Relaxed point defects in K2CuTaO4 (P4/mmm)

Each is one defect in a periodic cell, named by the atoms that it adds and removes. Nearby atoms may have rearranged, and its site needn't be the most stable one. Unless it was free, the lattice is the bulk crystal's, which may come from another functional.

K in place of one O atom (Cu8K17O31Ta8, charge +2, atomic moments summing to 0.7 μB), loosely relaxed in r2SCAN:
64
Lattice="0 8.0243 -7.5021 8.0243 0 -7.5021 -8.0243 0 -7.5021" pbc="T T T"
K -0.139 7.792 -20.591
O -0.015 6.001 -18.725
Ta 1.986 6.01 -18.747
O -2.01 8.015 -18.738
K -3.975 7.839 -16.861
K -0.024 4.075 -16.828
O -2.014 5.989 -16.762
O 1.987 6.107 -16.781
K 4.033 7.99 -16.753
K -0.07 7.987 -16.75
Cu -2.02 6.018 -14.981
Cu 1.977 6.037 -14.996
Cu 6.005 6.017 -14.981
K 0.807 2.008 -14.522
O -1.979 2.003 -13.229
K -4.026 4.026 -13.18
K 4.054 4.077 -13.153
O -6.052 6.026 -13.212
O -2.03 6.049 -13.201
O 1.974 6.005 -13.212
O 5.994 5.986 -13.201
K -3.971 7.959 -13.152
K 3.998 8.01 -13.178
K -0.139 4.244 -13.091
O 0.074 2.006 -11.403
O 1.978 0.07 -11.33
O 3.938 2.007 -11.283
O 1.978 3.941 -11.329
Ta -6.016 2.006 -11.173
O -3.993 2.006 -11.214
Ta -2.027 2.006 -11.241
Ta 6.021 2.006 -11.248
O -6.019 4.027 -11.199
O -2.01 4.021 -11.238
O 6.007 3.999 -11.223
O -4.034 6.049 -11.241
Ta -2.032 6.049 -11.231
O -0.015 6.035 -11.224
Ta 1.987 6.027 -11.245
O 3.991 5.986 -11.239
Ta 5.993 5.989 -11.23
O 2.006 8.009 -11.198
Ta 2.004 2.006 -10.968
K -3.976 4.198 -9.361
O -1.93 2.007 -9.285
O 5.933 2.007 -9.269
K 4.031 4.044 -9.252
O 1.987 5.93 -9.279
O -2.014 6.049 -9.26
K -0.025 7.962 -9.326
O -5.961 2.009 -9.198
K -0.071 4.051 -9.248
O 1.959 2.006 -9.135
Cu -4.604 2.007 -7.894
Cu -2.196 2.006 -7.491
Cu 5.898 2.005 -7.498
Cu 1.976 5.999 -7.494
Cu 2.012 2.005 -7.365
K -0.014 0.025 -5.687
O -1.983 2.005 -5.692
K -0.014 3.987 -5.686
O 2.009 2.005 -5.619
O -2.018 0.013 -3.722
O 0 2.006 -3.655

Cu in place of one O atom (Cu9K16O31Ta8, charge +3), loosely relaxed in r2SCAN:
64
Lattice="0 8.0243 -7.5021 8.0243 0 -7.5021 -8.0243 0 -7.5021" pbc="T T T"
K 0.005 7.933 -21.341
O 0 6.032 -18.761
K 0.001 4.045 -16.767
O -2.011 6.043 -16.795
O 2.015 6.039 -16.793
K 0.006 7.935 -16.179
Cu -1.956 2.052 -14.996
Cu 1.958 2.056 -14.996
Cu -5.957 6.008 -15.014
Cu -2.068 6.012 -15.005
Cu 2.067 6.009 -15.003
Cu 5.956 6.011 -15.014
K -4.018 4.043 -13.263
K 4.018 4.04 -13.265
K -0.004 4.109 -13.283
O -1.861 2.03 -13.191
O 1.858 2.032 -13.191
O -6.011 6.039 -13.225
O -2.032 6.026 -13.221
O 2.026 6.026 -13.22
O 6.01 6.042 -13.224
O -1.86 0.07 -11.259
Cu -0.009 0.115 -11.257
O 1.847 0.072 -11.257
O -4.006 1.987 -11.257
O 4.01 2.007 -11.258
Ta -2.161 2.081 -11.259
Ta 2.17 2.078 -11.258
O -6 4.014 -11.258
O -1.916 4.004 -11.258
O 1.911 4.004 -11.259
O 5.998 4.013 -11.258
Ta 5.985 5.95 -11.259
Ta -5.99 5.953 -11.258
O -4.025 6.058 -11.258
Ta -2.002 6.057 -11.259
O -0.003 6.064 -11.258
Ta 1.998 6.054 -11.257
O 4.022 6.052 -11.258
K -4.012 0 -9.26
K 4.009 0.002 -9.265
O -5.998 2.03 -9.288
O -1.859 2.033 -9.326
O 1.857 2.036 -9.325
O 6.004 2.026 -9.289
K -4.017 4.041 -9.253
K 4.019 4.039 -9.252
O -2.029 6.028 -9.295
O 2.028 6.027 -9.295
K -0.002 4.11 -9.231
Cu -1.957 2.053 -7.521
Cu 1.955 2.059 -7.52
K -4.016 0.002 -5.75
K 4.011 0.002 -5.753
K -0.001 0 -5.652
O -2.024 2.025 -5.726
O 2.023 2.029 -5.725
K -0.002 4.046 -5.749
O -2.01 0.026 -3.756
O 2.009 0.026 -3.756
Ta -1.947 2.001 -3.757
O 0.001 2.026 -3.756
Ta 1.951 2.002 -3.756
K 0.002 0.001 -1.858

Cu in place of one O atom (Cu9K16O31Ta8, charge -1), loosely relaxed in r2SCAN:
64
Lattice="0 8.0243 -7.5021 8.0243 0 -7.5021 -8.0243 0 -7.5021" pbc="T T T"
K -0.066 7.916 -20.676
Ta -2.024 6.02 -18.735
O -0.025 6.005 -18.744
Ta 2.007 6.011 -18.703
O -2.012 8.015 -18.743
O 2.006 8.012 -18.711
K -0.155 4.047 -16.887
O -2.036 6.025 -16.761
O 2.006 6.081 -16.795
K 0.019 7.972 -16.759
K 3.999 7.975 -16.758
Cu 2.004 3.224 -15.46
Cu 2.008 5.565 -14.983
Cu -6.017 6.007 -14.977
Cu -2.015 6.014 -14.983
Cu 6.023 6.016 -14.983
Cu 2.01 1.878 -13.734
O -2.008 1.982 -13.225
K -4.025 4.008 -13.185
K 4.075 4.049 -13.164
K -0.059 4.058 -13.162
O -6.018 5.991 -13.202
O -1.991 6.014 -13.206
O 5.996 6.014 -13.206
O 1.999 6.086 -13.173
K -3.947 7.914 -13.165
K 0.045 8.001 -13.211
K 3.969 8.003 -13.209
O -3.989 2.002 -11.252
Ta -2.001 1.987 -11.26
O 0.021 1.988 -11.279
O 3.992 1.986 -11.275
O 2.008 3.972 -11.26
Ta 2.008 6.012 -11.27
Ta -6.014 1.992 -11.217
Ta 2.009 1.974 -11.177
O -6.02 4.001 -11.224
O -1.98 4.001 -11.247
O 5.99 4.002 -11.249
O -3.989 6.004 -11.238
Ta -1.982 6.019 -11.232
O -0.001 6.02 -11.22
O 4.013 6.019 -11.223
O -2.002 8.014 -11.239
O 2.008 8.02 -11.229
K -3.854 4.041 -9.38
O -6.019 1.926 -9.33
O -1.953 1.989 -9.284
O 5.974 1.99 -9.283
K 0.018 4.015 -9.288
K 3.999 4.013 -9.289
O -1.975 6.024 -9.258
O 2.008 5.986 -9.252
K -4.07 0.034 -9.232
O 2.009 1.965 -9.228
Cu -1.988 1.987 -7.502
Cu 2.007 2 -7.463
Cu 6.001 1.99 -7.502
O -2.01 1.98 -5.722
O 2.005 2.008 -5.708
K 0.013 4.008 -5.681
Ta -2.004 1.988 -3.757
O -0.024 1.998 -3.755
K 0.061 0.033 -1.731

Cu in place of one O atom (Cu9K16O31Ta8, charge +2, atomic moments summing to 0.9 μB), loosely relaxed in r2SCAN:
64
Lattice="0 8.0243 -7.5021 8.0243 0 -7.5021 -8.0243 0 -7.5021" pbc="T T T"
K -0.017 7.472 -20.863
O 0.018 5.982 -18.754
K 0.009 4.051 -16.79
O -1.998 6.035 -16.776
O 2.027 6.09 -16.784
K -4.007 8.022 -16.762
K -0.005 7.971 -16.812
K 4.07 8.004 -16.775
Cu -1.832 2.006 -15.041
Cu 1.713 2.006 -14.965
Cu 5.944 5.944 -14.999
Cu -2.081 6.093 -14.999
Cu 2.097 6.107 -15.004
K -0.016 4.565 -13.362
O -1.883 2.005 -13.254
Cu 0.112 2.006 -13.344
K -3.973 4.002 -13.199
K 4.014 4.022 -13.222
O -5.939 5.937 -13.215
O 5.95 5.931 -13.214
O -2.076 6.101 -13.214
O 2.087 6.096 -13.215
K -4.011 8.016 -13.222
O 0.075 2.005 -11.403
O -1.966 0.005 -11.284
O 2.009 0.046 -11.34
O 3.974 2.007 -11.346
O -1.966 4.006 -11.284
O 2.009 3.965 -11.339
O 0.018 6.053 -11.254
Ta -6.018 2.007 -11.209
O -3.965 2.004 -11.245
Ta -2.037 2.005 -11.212
O -5.986 4.004 -11.195
O 6.015 3.996 -11.23
Ta -5.989 5.994 -11.242
O -4 6.022 -11.218
Ta -2.012 6.036 -11.237
Ta 2.035 6.044 -11.241
O 4.024 6.012 -11.216
Ta 6.012 6.001 -11.236
Ta 2.058 2.007 -11.07
O -1.891 2.007 -9.297
O 5.978 2.007 -9.296
K -4.006 4.015 -9.262
K 4.069 4.032 -9.272
K -0.007 4.066 -9.31
O 2.027 5.948 -9.282
O -1.999 6.003 -9.274
K 0.008 7.985 -9.288
O -5.939 2.007 -9.232
O 2.003 2.008 -9.221
Cu -1.938 2.006 -7.509
Cu 2.095 5.928 -7.502
Cu 2.01 2.006 -7.433
K 0.016 0.028 -5.691
K 4.051 0.01 -5.697
O -1.981 2.006 -5.728
O 2.023 2.004 -5.668
K 0.016 3.984 -5.691
Ta -1.97 2.006 -3.768
O -2.009 0.015 -3.73
O 2.039 0.007 -3.691
O 0.017 2.006 -3.706

Cu in place of one Ta atom (Cu9K16O32Ta7, charge -4), loosely relaxed in r2SCAN:
64
Lattice="0 8.0243 -7.5021 8.0243 0 -7.5021 -8.0243 0 -7.5021" pbc="T T T"
O -0.017 5.994 -18.757
Ta 1.995 6.033 -18.76
O 2.022 7.876 -18.758
O -2.03 8.003 -18.759
K 0.019 3.99 -16.82
O 2.002 5.941 -16.773
O -2.003 6.02 -16.78
Cu -2.003 6.018 -15.009
Cu 2.002 6.017 -15.007
O 2.001 2.003 -13.325
O -2.082 1.997 -13.243
K -4.031 3.991 -13.186
O -6.027 5.932 -13.244
O -2.006 6.015 -13.237
O 6.017 6.014 -13.237
O 2.002 6.096 -13.242
K 0.105 0.101 -13.119
K 0.103 3.908 -13.109
K 3.906 3.905 -13.114
O -4.032 2.016 -11.254
Ta -1.987 1.993 -11.256
O -0.144 2.017 -11.255
Cu 1.979 2.003 -11.252
O 4.156 2.015 -11.255
Ta 5.991 2 -11.256
O -6.002 3.987 -11.254
O -2.029 4.032 -11.253
O 6.052 4.03 -11.254
O 2.02 4.149 -11.254
O -3.989 5.993 -11.255
Ta -2.015 6.007 -11.257
O -0.019 6.049 -11.255
Ta 2.001 5.98 -11.255
Ta 6.012 6.008 -11.257
O 4.033 6.05 -11.255
O -1.975 8.003 -11.257
K 0.105 0.102 -9.392
K 3.904 0.105 -9.4
K 0.104 3.909 -9.396
K 3.906 3.905 -9.394
K -4.029 0.015 -9.314
O -6.018 2 -9.314
O -2.082 1.997 -9.269
O 6.098 2.001 -9.27
K -4.029 3.992 -9.322
O -2.004 6.021 -9.277
O 2.006 6.102 -9.27
O 1.998 2.004 -9.184
Cu -6.018 2.003 -7.544
Cu -2.006 1.998 -7.505
Cu 2.003 2.001 -7.464
Cu 6.02 1.998 -7.506
Cu -2.005 6.018 -7.506
Cu 2.003 6.018 -7.506
K 0.014 0.014 -5.692
K 3.994 0.014 -5.693
O -1.926 2.001 -5.741
O 2.006 1.996 -5.693
K 0.016 3.989 -5.689
K -4.121 0.104 -5.61
O 2.017 0.017 -3.753
O 0.027 2.01 -3.753
Ta 2.007 2.003 -3.752
K 0.015 0.014 -1.813

Cu in place of one Ta atom (Cu9K16O32Ta7, charge -3, atomic moments summing to 1 μB), loosely relaxed in r2SCAN:
64
Lattice="0 8.0243 -7.5021 8.0243 0 -7.5021 -8.0243 0 -7.5021" pbc="T T T"
O -0.016 5.997 -18.759
Ta 2.004 6.033 -18.758
O 2.007 7.891 -18.759
O -2.025 8.006 -18.759
K 0.014 3.995 -16.821
O 2.006 5.949 -16.773
O -2.003 6.02 -16.781
Cu 2.003 2.005 -14.993
Cu -2.005 6.016 -15.009
Cu 2.005 6.014 -15.007
O -2.071 1.999 -13.241
O 2.008 2.003 -13.243
K -4.026 3.994 -13.185
O -6.023 5.942 -13.242
O -2.006 6.015 -13.236
O 6.017 6.016 -13.235
O 2.004 6.083 -13.241
K 0.079 0.075 -13.144
K 0.076 3.932 -13.132
K 3.933 3.932 -13.136
O -4.038 2.005 -11.254
Ta -1.984 2.003 -11.255
O -0.125 2.004 -11.254
Cu 2.002 2.004 -11.254
O 4.137 2.001 -11.255
Ta 5.993 2.006 -11.256
O -6.015 3.981 -11.254
O -2.023 4.025 -11.256
O 6.04 4.025 -11.256
O 2.004 4.139 -11.252
O -3.996 5.998 -11.257
Ta -2.009 6.012 -11.257
O -0.016 6.039 -11.256
Ta 2.007 5.994 -11.255
O 4.028 6.04 -11.256
Ta 6.016 6.012 -11.256
O -1.986 8.006 -11.257
K 0.079 0.074 -9.368
K 3.934 0.074 -9.377
K 0.076 3.933 -9.374
K 3.936 3.933 -9.372
K -4.026 0.013 -9.316
O -6.019 2.004 -9.275
O -2.071 2 -9.271
O 2.009 2.003 -9.265
O 6.085 2.003 -9.271
K -4.023 3.997 -9.324
O -2.004 6.02 -9.278
O 2.009 6.09 -9.27
Cu -2.006 2.001 -7.505
Cu 2 2.003 -7.514
Cu 6.02 2.001 -7.505
Cu -2.006 6.017 -7.506
Cu 2.005 6.015 -7.505
K 0.013 0.012 -5.69
K 3.995 0.013 -5.692
O -1.94 2.002 -5.74
O 2.003 2.001 -5.731
K 0.012 3.993 -5.688
K -4.092 0.075 -5.635
O 2.003 0.026 -3.752
O 0.026 1.999 -3.751
Ta 2.006 2.005 -3.752
K 0.014 0.012 -1.816

Ta in place of one O atom (Cu8K16O31Ta9, charge +1), loosely relaxed in r2SCAN:
64
Lattice="0 8.0243 -7.5021 8.0243 0 -7.5021 -8.0243 0 -7.5021" pbc="T T T"
O -0.014 6.012 -18.927
Ta -2.022 6.06 -18.775
O 1.971 6.213 -16.868
K 0.028 4.094 -16.78
O -1.964 6.057 -16.8
K -0.026 8.018 -16.811
Cu -5.732 5.879 -15.07
Cu 2.058 6.163 -15.063
Cu 1.427 1.741 -14.969
Cu -1.484 1.889 -14.967
Cu 5.665 5.889 -15.037
Cu -2.035 6.087 -15.02
K -3.911 3.948 -13.25
K 0.01 4.32 -13.265
O -5.837 5.81 -13.289
O 2.057 6.11 -13.262
K 3.971 3.973 -13.241
O 5.787 5.917 -13.244
O -2.047 6.084 -13.236
O -1.516 1.946 -13.122
Ta 0.491 1.234 -12.674
O 1.725 0.049 -11.758
O -3.969 2.038 -11.287
O 4.025 1.999 -11.257
O -2.097 4.066 -11.268
Ta -5.997 5.982 -11.331
Ta -2.019 6.058 -11.267
O -0.006 6.051 -11.265
Ta 2.049 6.132 -11.28
O -4.048 6.166 -11.257
O -1.968 0.027 -11.249
Ta -5.993 2.039 -11.179
Ta 6.077 2.044 -11.198
O 5.994 4.025 -11.203
O -6.018 4.064 -11.192
O 2.132 4.119 -11.239
O 4.013 6.122 -11.211
Ta -2.021 2.064 -11.138
O -0.009 2.341 -11.074
Ta 2.131 2.265 -11.019
K -0.006 7.992 -9.401
K 4.072 0.042 -9.266
O -5.966 2.056 -9.251
K -4.089 4.027 -9.269
O -2.066 6.018 -9.284
O 2.017 6.05 -9.31
K -4.023 0.05 -9.238
O 1.929 1.848 -9.168
O -2.014 2.039 -9.222
O 6.068 2.008 -9.228
K 4.161 4.043 -9.221
K -0.036 4.156 -9.222
Cu -1.977 2.035 -7.446
Cu 1.977 1.982 -7.409
K -0.057 6.878 -6.529
K -3.981 0.062 -5.734
K 0.002 0.053 -5.701
K 4.079 0.092 -5.714
O -1.98 2.031 -5.677
O 2.038 2.078 -5.656
K -0.004 3.901 -5.671
O -1.991 0.038 -3.725
O 2.016 0.067 -3.736
O 0.026 2.049 -3.705

Ta in place of one O atom (Cu8K16O31Ta9, charge +3), loosely relaxed in r2SCAN:
64
Lattice="0 8.0243 -7.5021 8.0243 0 -7.5021 -8.0243 0 -7.5021" pbc="T T T"
O 0.001 5.964 -18.937
Ta -1.993 6.053 -18.79
O 1.979 6.208 -16.87
K 0.016 4.116 -16.765
O -1.958 6.122 -16.826
Cu -5.692 5.858 -15.067
Cu 5.649 5.884 -15.05
Cu 2.066 6.171 -15.06
Cu -1.574 1.925 -14.991
Cu -2.037 6.104 -15.033
Cu 1.432 1.733 -14.926
K 0.022 4.331 -13.287
O -5.837 5.853 -13.276
O 5.812 5.943 -13.255
O 2.065 6.117 -13.257
O -1.433 1.946 -13.167
K -3.92 3.958 -13.23
K 3.976 4.005 -13.244
O -2.043 6.069 -13.242
Ta 0.35 1.121 -12.67
O 1.646 0.094 -11.665
O -1.768 0.101 -11.342
O -3.974 1.994 -11.254
O 3.996 1.976 -11.286
O -2.042 4.02 -11.281
O 2.108 4.09 -11.309
Ta -6.005 5.955 -11.319
O -4.039 6.149 -11.263
Ta -2.02 6.091 -11.277
O 0.01 6.053 -11.268
Ta 2.053 6.157 -11.281
Ta -6.044 2.038 -11.171
Ta 6.069 2.052 -11.208
O -5.98 4.044 -11.181
O 5.982 4.041 -11.21
O 4.035 6.162 -11.233
Ta -2.091 2.092 -11.066
O 0.029 2.183 -11.02
Ta 2.144 2.271 -11.029
K -0.013 8.002 -9.412
K 4.07 0.031 -9.257
O -2.068 5.993 -9.301
O 2.052 5.997 -9.318
K -4.042 0.029 -9.209
K -0.003 0.012 -9.234
O -6.014 2.031 -9.217
O -2.058 2.043 -9.195
O 2.017 1.968 -9.173
O 6.029 2.022 -9.236
K -4.118 4.048 -9.231
K 4.169 4.088 -9.22
K -0.026 4.155 -9.239
Cu -2.007 2.042 -7.42
Cu 2.003 2.016 -7.401
K -0.024 6.825 -6.63
K -4.013 0.04 -5.742
K -0.001 0.048 -5.723
K 4.069 0.091 -5.726
O -1.996 2.035 -5.657
K 0.003 3.891 -5.698
O 2.025 2.054 -5.637
O -1.988 0.036 -3.73
O 2.008 0.063 -3.714
O 0.011 2.063 -3.699

Ta in place of one O atom (Cu8K16O31Ta9, charge +5), loosely relaxed in r2SCAN:
64
Lattice="0 8.0243 -7.5021 8.0243 0 -7.5021 -8.0243 0 -7.5021" pbc="T T T"
O -0.001 6.438 -19.177
O -1.922 6.108 -16.828
O 1.922 6.109 -16.827
K 0.003 4.093 -16.695
K 0 7.997 -16.495
Cu -5.538 5.901 -15.041
Cu 5.54 5.896 -15.04
Cu -2.049 6.086 -15.018
Cu 2.048 6.087 -15.018
Cu -1.618 1.871 -14.914
Cu 1.622 1.872 -14.912
K -0.002 4.198 -13.276
K -3.94 3.996 -13.223
K 3.942 3.996 -13.225
O -5.791 5.974 -13.248
O 5.792 5.973 -13.247
O -2.055 6.074 -13.213
O 2.051 6.073 -13.214
O -1.349 1.745 -13.073
O 1.352 1.745 -13.071
Ta -0.004 0.486 -12.233
O -1.765 0.124 -11.263
O 1.756 0.134 -11.256
O -1.919 4.002 -11.309
O 1.918 4.007 -11.309
Ta -5.948 5.996 -11.28
Ta 5.951 5.996 -11.279
Ta -2.001 6.122 -11.256
Ta 2.002 6.12 -11.255
Ta -6.076 2.031 -11.18
O -3.983 2.027 -11.23
O 3.988 2.041 -11.231
Ta 6.082 2.035 -11.179
O -6.098 4.071 -11.195
O 6.099 4.068 -11.195
O -4.036 6.114 -11.212
O -0.003 6.087 -11.233
O 4.031 6.092 -11.211
Ta -2.14 2.153 -11.055
Ta 2.143 2.154 -11.052
O -2.083 5.977 -9.292
O 2.082 5.981 -9.291
K -4.013 0.03 -9.216
K 4.017 0.027 -9.214
O -6.038 2.025 -9.194
O 6.044 2.025 -9.196
O -1.914 2.101 -9.206
O 1.92 2.099 -9.206
K -4.155 4.055 -9.204
K 4.156 4.054 -9.202
K 0.002 4.151 -9.238
Cu -1.971 2.088 -7.407
Cu 1.975 2.088 -7.407
K 0.001 6.547 -7.007
K 0.001 0.033 -5.716
K -4.015 0.075 -5.714
K 4.015 0.074 -5.713
K 0.003 3.915 -5.659
O -2.026 2.06 -5.629
O 2.029 2.062 -5.629
O -2.017 0.055 -3.701
O 2.021 0.055 -3.704
O 0.004 2.026 -3.701
K 0.003 0.054 -1.905

Ta in place of one O atom (Cu8K16O31Ta9, charge -1, atomic moments summing to 2.8 μB), loosely relaxed in r2SCAN:
64
Lattice="0 8.0243 -7.5021 8.0243 0 -7.5021 -8.0243 0 -7.5021" pbc="T T T"
K 0.037 7.243 -21.064
O 0.024 5.985 -18.783
O -1.97 8.004 -18.775
O 2.051 8.004 -18.786
Ta -2.01 6.007 -18.734
K 0.038 3.98 -16.791
O -1.984 6.03 -16.765
O 2.02 6.065 -16.765
K 0.011 8.014 -16.81
Cu -1.861 2.007 -15.038
Cu 1.859 2.015 -14.962
Cu -5.83 5.891 -15.001
Cu 5.873 5.928 -15.001
Cu -2.165 6.115 -15.002
Cu 2.207 6.147 -15.001
K 0.04 4.832 -13.599
O -2.016 1.999 -13.204
Ta 0.153 2.028 -13.225
K -3.96 3.945 -13.182
K 3.988 3.984 -13.221
O -5.852 5.882 -13.21
O 5.9 5.912 -13.213
O -2.134 6.122 -13.214
O 2.183 6.154 -13.209
O 4.012 2.004 -11.38
O -4 2.002 -11.26
O -1.971 4.027 -11.274
O 2.056 4.029 -11.292
O 0.019 6.045 -11.29
Ta -5.989 2.003 -11.212
Ta -2.008 2 -11.193
Ta 2.042 2.008 -11.239
O -6.002 4.014 -11.212
O 6.028 4.007 -11.222
Ta -5.976 6.006 -11.234
O -3.988 6.001 -11.176
Ta -2.007 6.024 -11.235
Ta 2.05 6.027 -11.237
O 4.039 6.029 -11.171
O -1.996 8.023 -11.224
O 2.025 8.019 -11.213
O -0.016 2.001 -11.091
K -4.04 0.036 -9.261
K 4.035 0.042 -9.299
O -5.891 2.006 -9.321
O 1.979 2.01 -9.25
O 5.929 2.005 -9.316
K -4.035 3.976 -9.265
K 0.007 4.019 -9.309
K 4.033 3.966 -9.297
O -1.982 6.007 -9.264
O 2.013 5.97 -9.265
O -2.08 2.006 -9.23
Cu -2.019 2.004 -7.469
Cu 1.961 2.007 -7.482
K -4.041 0.023 -5.718
K 0.029 0.077 -5.668
K 4.065 0.067 -5.684
O -1.936 2.003 -5.709
O 2.017 2.004 -5.714
K 0.03 3.938 -5.667
Ta -1.989 2.004 -3.741
O 0.01 2.003 -3.713
K 0.038 0.029 -1.784

Ta in place of one O atom (Cu8K16O31Ta9, charge -3), loosely relaxed in r2SCAN:
64
Lattice="0 8.0243 -7.5021 8.0243 0 -7.5021 -8.0243 0 -7.5021" pbc="T T T"
K 0.091 7.226 -20.905
O -1.963 7.99 -18.766
O 2.028 7.973 -18.824
O 0.034 5.943 -18.723
Ta -2.003 6.01 -18.71
K 0.03 3.955 -16.755
O -1.983 6.026 -16.75
O 2.034 6.067 -16.746
Cu -5.834 5.895 -14.982
Cu 5.901 5.964 -14.979
Cu -2.116 6.072 -14.981
Cu 2.194 6.126 -14.979
Cu 1.948 2.009 -14.871
Ta 0.026 2.011 -13.368
K 0.092 4.804 -13.39
O -2.095 1.992 -13.239
K -3.948 3.952 -13.166
K 4.02 4.025 -13.219
O -5.837 5.825 -13.193
O 5.925 5.915 -13.192
O -2.092 6.131 -13.192
O 2.193 6.206 -13.191
K -4.011 8.004 -13.215
O 3.991 2.002 -11.461
Ta 1.969 2.022 -11.423
O -1.953 4.052 -11.275
O 2.036 4.056 -11.334
Ta -5.983 2.002 -11.19
O -4.01 2.01 -11.25
Ta -1.976 1.996 -11.245
O -0.02 2.002 -11.169
O -5.997 4.004 -11.187
O 6.009 4.001 -11.239
Ta -5.969 6.003 -11.212
O -3.984 5.997 -11.167
Ta -1.99 6.03 -11.209
Ta 2.063 6.037 -11.215
O 4.045 6.031 -11.152
O 0.019 6.095 -11.214
K 3.986 0.075 -9.351
O 5.87 2.009 -9.359
K 0.03 0.01 -9.329
K -4.022 0.052 -9.263
O -5.924 2.007 -9.292
O -2.034 2.011 -9.26
O 1.965 2.009 -9.331
K 3.986 3.938 -9.349
K -4.019 3.959 -9.276
K 0.022 4 -9.329
O -1.996 6.007 -9.245
O 2.013 5.969 -9.247
Cu 6.04 2.013 -7.574
Cu -2.009 2.005 -7.501
Cu 1.986 2.01 -7.537
K 0.042 0.077 -5.651
K 4.071 0.066 -5.671
O -1.905 2.004 -5.742
O 2.013 2.006 -5.74
K 0.045 3.935 -5.646
Ta -2.022 2.009 -3.767
O -2.016 0.006 -3.728
O 2.038 0.015 -3.691
O 0 2.003 -3.717
K 0.029 0.059 -1.752

Ta in place of one O atom (Cu8K16O31Ta9, charge +2, atomic moments summing to 0.7 μB), loosely relaxed in r2SCAN:
64
Lattice="0 8.0243 -7.5021 8.0243 0 -7.5021 -8.0243 0 -7.5021" pbc="T T T"
O -0.013 6.004 -18.932
Ta -2.01 6.054 -18.778
O 1.973 6.211 -16.868
K 0.024 4.102 -16.766
O -1.961 6.075 -16.808
Cu -5.72 5.877 -15.066
Cu 2.057 6.163 -15.059
Cu 1.503 1.756 -14.958
Cu -1.585 1.912 -14.964
Cu 5.652 5.886 -15.04
Cu -2.03 6.091 -15.022
K 0.007 4.324 -13.266
O -5.84 5.836 -13.28
O 2.055 6.107 -13.256
K -3.917 3.962 -13.243
K 3.967 3.987 -13.243
O 5.79 5.926 -13.244
O -2.044 6.08 -13.235
O -1.461 1.929 -13.135
Ta 0.47 1.184 -12.726
O 1.711 0.079 -11.71
O -1.922 0.054 -11.271
O -3.971 2.032 -11.289
O 4.013 1.99 -11.272
O -2.067 4.048 -11.275
O 2.114 4.1 -11.262
Ta -6 5.977 -11.325
Ta -2.018 6.073 -11.267
O 0.002 6.054 -11.261
Ta 2.048 6.149 -11.275
O -4.043 6.159 -11.254
Ta -6.017 2.045 -11.184
Ta 6.076 2.047 -11.2
O 5.991 4.03 -11.206
O -6.008 4.059 -11.188
O 4.015 6.127 -11.216
Ta -2.055 2.071 -11.113
O 0.007 2.234 -11.065
Ta 2.144 2.26 -11.025
K -0.004 8.007 -9.39
K -0.02 0.002 -9.28
K 4.07 0.035 -9.26
K -4.095 4.04 -9.257
O -2.064 6.01 -9.288
O 2.026 6.032 -9.31
K -4.024 0.038 -9.231
O 1.967 1.896 -9.171
O -2.035 2.046 -9.215
O 6.043 2.016 -9.226
O -5.964 2.051 -9.247
K -0.034 4.146 -9.236
K 4.161 4.067 -9.219
Cu -1.994 2.038 -7.437
Cu 1.99 1.998 -7.408
K -0.051 6.846 -6.574
K -3.987 0.048 -5.738
K -0.001 0.048 -5.714
K 4.07 0.085 -5.718
O -1.986 2.031 -5.667
O 2.026 2.069 -5.652
K -0.002 3.899 -5.685
O -1.986 0.038 -3.724
O 2.013 0.068 -3.73
O 0.021 2.059 -3.698

Ta in place of one O atom (Cu8K16O31Ta9, charge +4, atomic moments summing to 0.7 μB), loosely relaxed in r2SCAN:
64
Lattice="0 8.0243 -7.5021 8.0243 0 -7.5021 -8.0243 0 -7.5021" pbc="T T T"
O 0.053 6.531 -19.297
O -1.881 6.139 -16.868
O 1.91 6.225 -16.896
K 0.029 4.082 -16.682
Cu -5.498 5.865 -15.09
Cu 5.556 5.945 -15.079
Cu -2.011 6.103 -15.058
Cu 2.036 6.16 -15.076
Cu -1.593 1.864 -14.957
Cu 1.262 1.506 -14.754
K -3.905 3.947 -13.25
K 3.962 4.014 -13.254
K 0.013 4.151 -13.264
O -5.736 5.892 -13.296
O 5.81 6.029 -13.29
O -2.033 6.076 -13.257
O 2.06 6.098 -13.267
O -1.475 1.761 -13.115
Ta 0.037 0.54 -12.356
O 1.886 0.201 -11.491
O 2.011 4.031 -11.372
O -1.795 0.139 -11.298
O 4.012 2.085 -11.257
O -1.974 4.042 -11.332
Ta -5.925 6.006 -11.348
Ta -1.994 6.124 -11.301
O 0.017 6.068 -11.277
Ta 2.016 6.117 -11.298
Ta 5.961 6.052 -11.322
O -4.002 2.067 -11.203
Ta 6.071 2.06 -11.202
O -6.103 4.105 -11.169
O 6.13 4.116 -11.234
O -4.016 6.133 -11.247
O 4.054 6.123 -11.246
Ta -6.072 2.031 -11.117
Ta -2.125 2.171 -11.062
O 0.042 2.001 -11.002
Ta 2.13 2.177 -11.006
K 4.063 0.046 -9.252
K -0.004 4.122 -9.284
O -2.065 5.994 -9.33
O 2.094 5.959 -9.336
K -4.046 0.055 -9.21
O -6.105 1.988 -9.167
O 6.051 2.04 -9.234
O -2.06 2.126 -9.19
O 2.093 2.092 -9.152
K -4.181 4.06 -9.197
K 4.205 4.073 -9.243
K -0.027 0.059 -9.044
Cu -2.008 2.116 -7.413
Cu 2.034 2.092 -7.365
K 0.051 6.503 -7.058
K -3.999 0.093 -5.762
K 0.016 0.068 -5.724
K 4.022 0.125 -5.721
K 0.031 3.906 -5.666
O -2 2.084 -5.649
O 2.021 2.073 -5.598
O -2.005 0.064 -3.75
O 2.024 0.049 -3.714
O 0.002 2.05 -3.708
K -0.026 0.029 -1.962
